Relaxed surfaces of In5As3Te4Li2 (I-4m2)

Miller indices refer to the conventional cell with roughly a = 4.4 Å, c = 44.5 Å. A slab's termination, or an adsorbate's site, needn't be the most stable one. Unless it was free, the lattice is the bulk crystal's, which may come from another functional.

A (001) slab (6 As, 10 In, 4 Li and 8 Te atoms), relaxed in r2SCAN+rVV10 with the first 18 atoms held:
28
Lattice="6.1923 0 0 0 6.1923 0 0 0 36.599" pbc="T T F"
As 4.644 1.548 11.991
As 1.548 4.644 11.991
In 0 0 13.479
In 3.096 3.096 13.479
Te 1.548 1.548 15.21
Te 4.644 4.644 15.21
Li 3.096 0 16.811
Li 0 3.096 16.811
Te 4.644 1.548 18.412
Te 1.548 4.644 18.412
In 0 0 20.143
In 3.096 3.096 20.143
As 1.548 1.548 21.632
As 4.644 4.644 21.632
In 3.096 0 23.12
In 0 3.096 23.12
As 4.644 1.548 24.608
As 1.548 4.644 24.608
Li 0 0 7.94
Te 1.724 1.724 8.757
Te 4.468 4.468 8.757
In 3.096 0 10.497
In 0 3.096 10.496
In 0 0 26.103
In 3.096 3.096 26.102
Te 1.725 1.371 27.843
Te 4.467 4.821 27.843
Li 0 3.096 28.658

A (1 1 14) slab (15 As, 25 In, 10 Li and 20 Te atoms), relaxed in r2SCAN+rVV10:
70
Lattice="6.1923 0 0 0 31.0673 0 0 0 23.4962" pbc="T T F"
Te 4.71 2.742 6.77
Te 4.719 20.387 6.843
Te 4.557 7.459 7.089
Te 4.553 25.085 7.14
As 4.526 29.352 7.143
As 4.532 15.925 7.22
As 4.517 11.776 7.277
Li 5.939 5.056 7.369
Li 5.959 22.703 7.424
In 5.778 0.491 7.75
In 5.787 18.131 7.814
In 5.927 27.352 7.95
In 5.9 9.718 7.954
In 5.869 13.873 8.044
Li 3.342 2.884 9.115
Li 3.345 20.556 9.181
Te 1.631 5.042 9.305
Te 1.639 22.714 9.381
Te 1.729 0.666 9.504
In 3.188 7.332 9.533
In 3.212 15.974 9.516
In 3.207 29.348 9.453
As 1.672 9.517 9.643
In 3.207 11.689 9.59
Te 1.724 18.349 9.585
In 3.193 25.013 9.585
As 1.659 13.829 9.729
As 1.668 27.19 9.676
Te 4.694 2.837 11.567
In 0.086 5.136 11.63
Te 4.694 20.508 11.643
Li 0.146 0.633 11.708
As 4.72 7.302 11.698
In 0.064 9.468 11.748
In 0.077 22.813 11.692
As 4.745 25.002 11.748
As 4.72 11.634 11.799
Li 0.146 18.304 11.788
In 0.077 27.191 11.804
In 0.086 13.801 11.866
Te 4.694 16.1 11.929
Te 4.694 29.496 11.853
As 1.659 5.108 13.767
As 1.668 22.814 13.82
Te 1.724 0.588 13.911
In 3.207 7.248 13.906
As 1.672 9.42 13.853
In 3.193 24.991 13.911
In 3.212 2.962 13.98
In 3.188 11.605 13.963
Te 1.729 18.271 13.992
In 3.207 20.656 14.043
Te 1.639 27.29 14.115
Te 1.631 13.895 14.191
Li 3.345 29.448 14.315
Li 3.342 16.053 14.381
In 5.869 5.064 15.452
In 5.9 9.219 15.542
In 5.927 22.652 15.546
In 5.787 0.806 15.682
In 5.778 18.446 15.746
Li 5.939 13.88 16.127
Li 5.959 27.301 16.072
As 4.517 7.161 16.219
As 4.532 3.011 16.277
Te 4.557 11.477 16.407
As 4.526 20.652 16.353
Te 4.553 24.919 16.356
Te 4.71 16.195 16.726
Te 4.719 29.617 16.653

A (101) slab (9 As, 15 In, 6 Li and 12 Te atoms), relaxed in r2SCAN+rVV10 with the first 14 atoms held:
42
Lattice="4.3786 0 0 -2.1893 22.3664 0 0 0 26.9299" pbc="T T F"
In 2.189 8.951 11.528
As 0 10.433 11.673
Li 2.189 15.231 12.145
Te 0 16.824 12.302
In 2.189 21.509 12.763
As 2.189 0.624 12.908
Li 0 5.421 13.38
Te 2.189 7.015 13.537
In 0 11.701 13.998
Te 2.189 13.423 14.167
In 0 18.332 14.65
As 2.189 19.814 14.796
In 2.189 1.891 15.233
Te 0 3.614 15.402
As 0 11.175 7.167
In 2.189 9.877 7.699
Te 0 17.605 7.669
Li 2.189 16.151 8.016
As 2.189 1.162 8.361
In 2.189 22.195 8.972
Te 2.189 7.468 9.108
Li 0 5.92 9.173
In 0 12.189 9.637
Te 2.189 13.925 9.748
In 0 18.672 10.13
As 2.189 20.126 10.546
In 2.189 2.233 10.768
Te 0 3.99 11.023
As 0 9.849 15.88
In 2.189 8.285 16.058
Li 2.189 14.704 16.667
Te 0 16.352 16.71
As 2.189 0.156 17.21
In 2.189 21.002 17.164
Li 0 5.249 17.772
In 0 11.525 17.801
Te 2.189 6.751 18.249
In 0 18.381 18.588
Te 2.189 12.827 18.882
In 2.189 1.979 19.022
As 2.189 19.58 19.401
Te 0 3.251 20.07

A (001) slab (6 As, 10 In, 4 Li and 8 Te atoms), relaxed in r2SCAN+rVV10:
28
Lattice="6.1923 0 0 0 6.1923 0 0 0 36.599" pbc="T T F"
In 0 0 8.388
As 1.757 1.757 8.525
As 4.435 4.435 8.525
In 3.096 0 10.121
In 0 3.096 10.12
Te 4.651 1.542 11.876
Te 1.541 4.651 11.876
Li 0 0 13.487
Li 3.096 3.096 13.468
Te 1.551 1.55 15.079
Te 4.641 4.642 15.079
In 3.096 0 16.811
In 0 3.096 16.81
As 4.645 1.548 18.299
As 1.547 4.644 18.299
In 0 0 19.789
In 3.096 3.096 19.788
Te 1.551 1.546 21.52
Te 4.641 4.647 21.52
Li 3.096 0 23.131
Li 0 3.096 23.112
Te 4.651 1.554 24.723
Te 1.541 4.638 24.723
In 0 0 26.479
In 3.096 3.096 26.478
As 1.757 1.339 28.074
As 4.435 4.853 28.074
In 0 3.096 28.211

A (001) slab (12 As, 20 In, 8 Li and 16 Te atoms), relaxed in r2SCAN+rVV10 with the first 30 atoms held:
56
Lattice="6.1923 0 0 0 6.1923 0 0 0 58.8579" pbc="T T F"
Te 4.644 1.548 18.412
Te 1.548 4.644 18.412
In 0 0 20.143
In 3.096 3.096 20.143
As 1.548 1.548 21.632
As 4.644 4.644 21.632
In 3.096 0 23.12
In 0 3.096 23.12
As 4.644 1.548 24.608
As 1.548 4.644 24.608
In 0 0 26.097
In 3.096 3.096 26.097
Te 1.548 1.548 27.828
Te 4.644 4.644 27.828
Li 3.096 0 29.429
Li 0 3.096 29.429
Te 4.644 1.548 31.03
Te 1.548 4.644 31.03
In 0 0 32.761
In 3.096 3.096 32.761
As 1.548 1.548 34.25
As 4.644 4.644 34.25
In 3.096 0 35.738
In 0 3.096 35.738
Te 4.644 1.548 37.469
Te 1.548 4.644 37.469
Li 0 0 39.07
Li 3.096 3.096 39.07
Te 1.548 1.548 40.671
Te 4.644 4.644 40.671
Li 0 0 7.945
Te 1.725 1.725 8.761
Te 4.467 4.467 8.761
In 3.096 0 10.501
In 0 3.096 10.501
As 4.66 1.532 11.995
As 1.532 4.66 11.995
In 0 0 13.509
In 3.096 3.096 13.46
Te 1.559 1.559 15.215
Te 4.633 4.633 15.215
Li 3.096 0 16.813
Li 0 3.096 16.813
In 3.096 0 42.401
In 0 3.096 42.401
As 4.651 1.542 43.89
As 1.542 4.651 43.89
In 0 0 45.397
In 3.096 3.096 45.36
As 1.562 1.562 46.867
As 4.63 4.63 46.867
In 3.096 0 48.361
In 0 3.096 48.361
Te 4.822 1.371 50.101
Te 1.371 4.822 50.101
Li 3.096 3.096 50.918
